Relaxed point defects in Al2Si4O11 (P-1)

Each is one defect in a periodic cell, named by the atoms that it adds and removes. Nearby atoms may have rearranged, and its site needn't be the most stable one. Unless it was free, the lattice is the bulk crystal's, which may come from another functional.

Be in place of one Al atom (Al7BeO44Si16, charge +1, atomic moments summing to 1.7 μB), loosely relaxed in r2SCAN+rVV10:
68
Lattice="10.3635 0.0062 0.0356 0.7719 4.7227 -9.2026 4.9682 9.111 0.0034" pbc="T T T"
Be 2.271 5.649 -9.17
Al 12.164 8.346 -9.166
Al 6.973 8.412 -9.184
O 8.446 9.282 -9.177
Al 9.92 10.162 -9.178
O 10.915 13.819 -9.179
O 3.473 5.115 -8.109
O 6.81 6.997 -8.054
O 9.284 11.579 -8.054
O 8.804 5.111 -8.049
O 11.872 6.984 -8.026
O 6.017 9.612 -8.042
O 11.211 9.63 -8.028
O 14.517 11.599 -8.03
Si 3.72 5.323 -6.503
Si 6.443 6.884 -6.451
Si 8.958 5.319 -6.404
Si 11.619 6.919 -6.418
Si 6.272 9.844 -6.426
Si 11.451 9.874 -6.421
Si 8.961 11.474 -6.447
Si 14.163 11.467 -6.422
O 4.96 6.324 -6.226
O 7.506 10.841 -6.19
O 12.689 10.879 -6.194
O 10.14 6.358 -6.099
O 4.05 3.867 -5.861
O 9.287 3.85 -5.811
O 2.382 5.936 -5.83
O 7.552 5.876 -5.839
O 6.574 8.372 -5.827
O 11.755 8.413 -5.794
O 4.914 10.482 -5.822
O 10.106 10.529 -5.806
O 6.006 3.368 -3.357
O 8.511 7.893 -3.368
O 6.825 9.96 -3.353
O 11.217 3.309 -3.29
O 4.275 5.422 -3.333
O 9.578 5.441 -3.339
O 13.694 7.918 -3.336
O 12.026 10.017 -3.347
O 5.926 7.464 -3.088
O 3.436 2.915 -2.951
O 8.608 3 -2.976
O 11.109 7.548 -2.949
Si 4.454 6.923 -2.765
Si 7.131 8.487 -2.751
Si 1.963 2.314 -2.671
Si 7.14 2.401 -2.732
Si 4.633 3.96 -2.737
Si 9.864 3.974 -2.715
Si 9.639 6.937 -2.719
Si 12.338 8.553 -2.733
O 1.654 2.197 -1.07
O 6.804 2.276 -1.124
O 4.902 4.229 -1.129
O 10.091 4.206 -1.102
O 9.306 6.833 -1.117
O 4.197 6.884 -1.124
O 7.291 8.66 -1.138
O 12.61 8.798 -1.116
O 0.131 0.083 -0.002
Al 6.65 0.866 0.017
O 12.834 4.576 0.029
Al 3.951 5.435 0.002
Al 8.613 8.284 0.013
Al 13.918 8.276 0.031

Be in place of one Al atom (Al7BeO44Si16, atomic moments summing to 0.8 μB), loosely relaxed in r2SCAN+rVV10:
68
Lattice="10.3635 0.0062 0.0356 0.7719 4.7227 -9.2026 4.9682 9.111 0.0034" pbc="T T T"
O 5.936 4.713 -9.156
Al 7.015 8.434 -9.184
O 13.621 9.32 -9.163
Be 2.193 5.746 -9.062
O 3.419 5.116 -8.102
O 8.788 5.109 -8.056
O 6.839 7.026 -8.047
O 11.896 7.03 -8.011
O 6.006 9.612 -8.032
O 11.184 9.637 -8.019
O 9.296 11.603 -8.049
O 14.553 11.625 -8.023
Si 3.709 5.333 -6.511
Si 6.444 6.898 -6.465
Si 8.961 11.492 -6.457
Si 8.95 5.326 -6.417
Si 11.617 6.947 -6.407
Si 6.271 9.849 -6.43
Si 11.443 9.898 -6.431
Si 14.172 11.481 -6.43
O 4.96 6.325 -6.249
O 7.515 10.836 -6.19
O 12.701 10.883 -6.209
O 10.141 6.362 -6.123
O 4.023 3.881 -5.851
O 9.276 3.862 -5.807
O 7.552 5.891 -5.836
O 2.385 5.971 -5.818
O 6.553 8.378 -5.813
O 11.732 8.438 -5.78
O 4.923 10.506 -5.811
O 10.115 10.569 -5.792
O 6.003 3.352 -3.368
O 9.626 5.424 -3.361
O 8.512 7.845 -3.4
O 12.055 10.017 -3.362
O 11.221 3.265 -3.292
O 4.273 5.408 -3.336
O 13.691 7.901 -3.348
O 6.856 9.935 -3.336
O 5.918 7.452 -3.108
O 8.609 3.008 -2.957
O 11.108 7.56 -2.965
O 3.44 2.905 -2.913
Si 4.451 6.911 -2.766
Si 7.145 8.447 -2.753
Si 7.142 2.396 -2.724
Si 4.641 3.951 -2.72
Si 9.886 3.963 -2.705
Si 9.65 6.915 -2.718
Si 12.344 8.553 -2.736
Si 1.968 2.286 -2.642
O 7.317 8.571 -1.156
O 1.636 2.184 -1.054
O 6.78 2.253 -1.135
O 4.942 4.247 -1.134
O 10.13 4.215 -1.11
O 9.321 6.805 -1.13
O 4.192 6.879 -1.129
O 12.623 8.801 -1.128
O 0.115 0.101 -0.001
Al 6.608 0.858 0.016
Al 11.431 3.677 0.034
O 7.687 4.557 0.012
Al 3.949 5.42 0.003
Al 9.124 5.43 0.019
Al 8.631 8.302 0.016
Al 13.914 8.276 0.021

Be in place of one Al atom (Al17BeO99Si36, charge -1), relaxed in r2SCAN+rVV10:
153
Lattice="1.9258 -9.2751 9.2187 3.6831 -8.9375 -9.172 13.0612 -4.5462 0.0517" pbc="T T T"
O 14.339 -13.125 -7.962
O 7.223 -11.175 -8.046
O 12.446 -11.183 -7.987
Si 6.886 -11.28 -6.457
Si 6.618 -8.335 -6.491
Si 9.358 -12.896 -6.409
Si 14.562 -12.895 -6.357
Si 12.078 -11.308 -6.401
O 5.432 -11.919 -6.181
O 10.605 -11.908 -6.162
O 15.77 -11.883 -6.051
O 8.017 -12.238 -5.79
O 6.945 -9.792 -5.829
O 12.156 -9.822 -5.756
O 5.312 -7.703 -5.758
O 14.861 -14.366 -5.737
O 13.188 -12.285 -5.744
O 3.743 -10.359 -3.352
O 6.249 -5.786 -3.361
O 12.691 -17.326 -3.317
O 6.467 -14.935 -3.289
O 11.61 -14.885 -3.316
O 4.841 -12.797 -3.332
O 9.952 -12.8 -3.312
O 15.17 -12.78 -3.304
O 8.936 -10.339 -3.337
O 14.109 -10.331 -3.325
O 7.315 -8.22 -3.341
O 12.428 -8.238 -3.322
O 3.651 -6.133 -2.961
O 9.031 -15.283 -2.873
O 14.209 -15.226 -2.897
O 6.343 -10.671 -2.944
O 11.528 -10.711 -2.922
O 8.847 -6.116 -2.916
Si 12.741 -15.843 -2.664
Si 5.131 -14.262 -2.686
Si 10.253 -14.265 -2.674
Si 15.465 -14.243 -2.672
Si 4.884 -11.307 -2.698
Si 10.052 -11.31 -2.681
Si 15.243 -11.287 -2.672
Si 7.593 -9.684 -2.71
Si 12.757 -9.693 -2.693
Si 7.378 -6.734 -2.699
Si 12.565 -6.736 -2.707
Si 4.901 -5.136 -2.737
Si 7.564 -15.928 -2.592
O 13.223 -18.549 -1.081
O 12.378 -15.982 -1.077
O 5.372 -13.999 -1.091
O 10.541 -13.984 -1.084
O 15.732 -13.989 -1.076
O 4.53 -11.42 -1.106
O 9.703 -11.413 -1.087
O 14.881 -11.411 -1.083
O 7.853 -9.434 -1.112
O 13.029 -9.433 -1.099
O 7.015 -6.857 -1.111
O 12.247 -6.828 -1.105
O 5.163 -4.891 -1.14
O 10.382 -4.865 -1.096
O 7.211 -16.038 -1.018
Al 4.368 -12.825 0.044
Al 3.96 -9.97 0.036
Al 9.153 -9.951 0.049
O 5.398 -9.106 0.035
O 10.584 -9.072 0.039
Al 6.838 -8.25 0.035
Al 12.031 -8.218 0.04
Al 6.45 -5.394 0.029
Al 11.743 -5.334 0.049
O 2.715 -4.562 -0.001
O 7.908 -4.561 0.05
Al 4.14 -3.667 -0.01
Al 9.352 -3.704 0.046
Al 14.532 -19.061 0.08
Al 9.26 -18.99 0.062
O 15.97 -18.2 0.07
O 5.714 -18.144 0.053
Al 12.203 -17.381 0.08
Al 6.673 -14.585 0.056
Al 11.833 -14.518 0.069
O 8.082 -13.661 0.08
O 13.277 -13.666 0.056
Al 9.524 -12.814 0.064
Al 14.715 -12.806 0.067
Al 14.328 -9.95 0.061
O 10.776 -18.249 0.167
Be 6.905 -17.26 0.19
O 13.523 -17.883 1.228
O 8.242 -17.829 1.151
O 6.409 -15.886 1.242
O 11.674 -15.906 1.217
O 5.647 -13.323 1.212
O 10.827 -13.333 1.221
O 3.779 -11.362 1.183
O 14.149 -11.352 1.21
O 8.985 -11.344 1.204
O 2.945 -8.782 1.178
O 8.129 -8.778 1.196
O 13.313 -8.776 1.206
O 6.281 -6.793 1.179
O 11.493 -6.761 1.183
O 5.43 -4.212 1.165
Si 13.77 -17.635 2.828
Si 6.107 -16.015 2.816
Si 11.283 -16.042 2.797
Si 5.905 -13.08 2.805
Si 11.084 -13.091 2.82
Si 3.425 -11.485 2.774
Si 8.616 -11.47 2.793
Si 13.795 -11.475 2.802
Si 3.21 -8.53 2.778
Si 8.398 -8.516 2.79
Si 13.572 -8.522 2.804
Si 5.919 -6.913 2.768
Si 11.114 -6.903 2.766
O 9.806 -16.628 3.01
O 7.146 -12.071 3.034
O 12.331 -12.096 3.05
O 4.456 -7.537 2.999
O 9.642 -7.516 2.998
O 15.01 -16.634 3.069
O 4.55 -12.44 3.43
O 9.742 -12.434 3.448
O 3.503 -9.993 3.402
O 8.702 -9.976 3.426
O 13.861 -9.986 3.44
O 7.056 -7.864 3.422
O 12.222 -7.881 3.431
O 5.97 -5.422 3.404
O 12.411 -17.008 3.451
O 11.374 -14.556 3.45
O 6.197 -14.527 3.47
O 14.925 -12.43 3.455
O 5.477 -10.545 5.74
O 6.544 -12.96 5.832
O 3.822 -8.427 5.825
O 13.351 -15.047 5.877
O 11.707 -12.94 5.887
O 10.657 -10.489 5.87
O 2.89 -10.902 6.129
O 8.065 -10.846 6.215
O 13.245 -10.84 6.285
Si 4.138 -9.906 6.433
Si 12.021 -14.397 6.53
Si 6.593 -11.463 6.468
Si 11.781 -11.451 6.527
Si 9.298 -9.856 6.487
O 4.423 -9.735 7.98
O 6.291 -11.588 8.057
O 11.416 -11.576 8.114
